Relaxed surfaces of Zn21Se22K2 (P-4m2)

Miller indices refer to the conventional cell with roughly a = 4.0 Å, c = 63.4 Å. A slab's termination, or an adsorbate's site, needn't be the most stable one. Unless it was free, the lattice is the bulk crystal's, which may come from another functional.

A (001) slab (4 K, 44 Se and 42 Zn atoms), relaxed in r2SCAN+rVV10 with the first 46 atoms held:
90
Lattice="4.0252 0 0 0 4.0252 0 0 0 140.01" pbc="T T F"
Zn 0 0 38.315
Se 0 2.013 39.709
Zn 2.013 2.013 41.103
Se 2.013 0 42.497
Zn 0 0 43.891
Se 0 2.013 45.285
Zn 2.013 2.013 46.679
Se 2.013 0 48.072
Zn 0 0 49.466
Se 0 2.013 50.86
Zn 2.013 2.013 52.254
Se 2.013 0 53.648
Zn 0 0 55.042
Se 0 2.013 56.436
Zn 2.013 2.013 57.83
Se 2.013 0 59.224
Zn 0 0 60.618
Se 0 2.013 62.012
Zn 2.013 2.013 63.407
Se 2.013 0 64.797
Zn 0 0 66.183
Se 0 2.013 67.648
K 2.013 0 68.85
K 0 2.013 71.16
Se 2.013 0 72.362
Zn 0 0 73.827
Se 0 2.013 75.213
Zn 2.013 2.013 76.604
Se 2.013 0 77.998
Zn 0 0 79.392
Se 0 2.013 80.786
Zn 2.013 2.013 82.18
Se 2.013 0 83.574
Zn 0 0 84.968
Se 0 2.013 86.362
Zn 2.013 2.013 87.756
Se 2.013 0 89.15
Zn 0 0 90.544
Se 0 2.013 91.938
Zn 2.013 2.013 93.332
Se 2.013 0 94.725
Zn 0 0 96.119
Se 0 2.013 97.513
Zn 2.013 2.013 98.907
Se 2.013 0 100.301
Zn 0 0 101.695
K 0 2.013 7.817
Se 2.013 0 9.019
Zn 0 0 10.485
Se 0 2.013 11.872
Zn 2.013 2.013 13.261
Se 2.013 0 14.655
Zn 0 0 16.047
Se 0 2.013 17.439
Zn 2.013 2.013 18.831
Se 2.013 0 20.223
Zn 0 0 21.615
Se 0 2.013 23.007
Zn 2.013 2.013 24.399
Se 2.013 0 25.791
Zn 0 0 27.182
Se 0 2.013 28.574
Zn 2.013 2.013 29.966
Se 2.013 0 31.357
Zn 0 0 32.749
Se 0 2.013 34.14
Zn 2.013 2.013 35.532
Se 2.013 0 36.923
Se 0 2.013 103.087
Zn 2.013 2.013 104.478
Se 2.013 0 105.87
Zn 0 0 107.261
Se 0 2.013 108.653
Zn 2.013 2.013 110.044
Se 2.013 0 111.436
Zn 0 0 112.828
Se 0 2.013 114.219
Zn 2.013 2.013 115.611
Se 2.013 0 117.003
Zn 0 0 118.395
Se 0 2.013 119.787
Zn 2.013 2.013 121.179
Se 2.013 0 122.571
Zn 0 0 123.963
Se 0 2.013 125.355
Zn 2.013 2.013 126.749
Se 2.013 0 128.138
Zn 0 0 129.525
Se 0 2.013 130.991
K 2.013 0 132.193
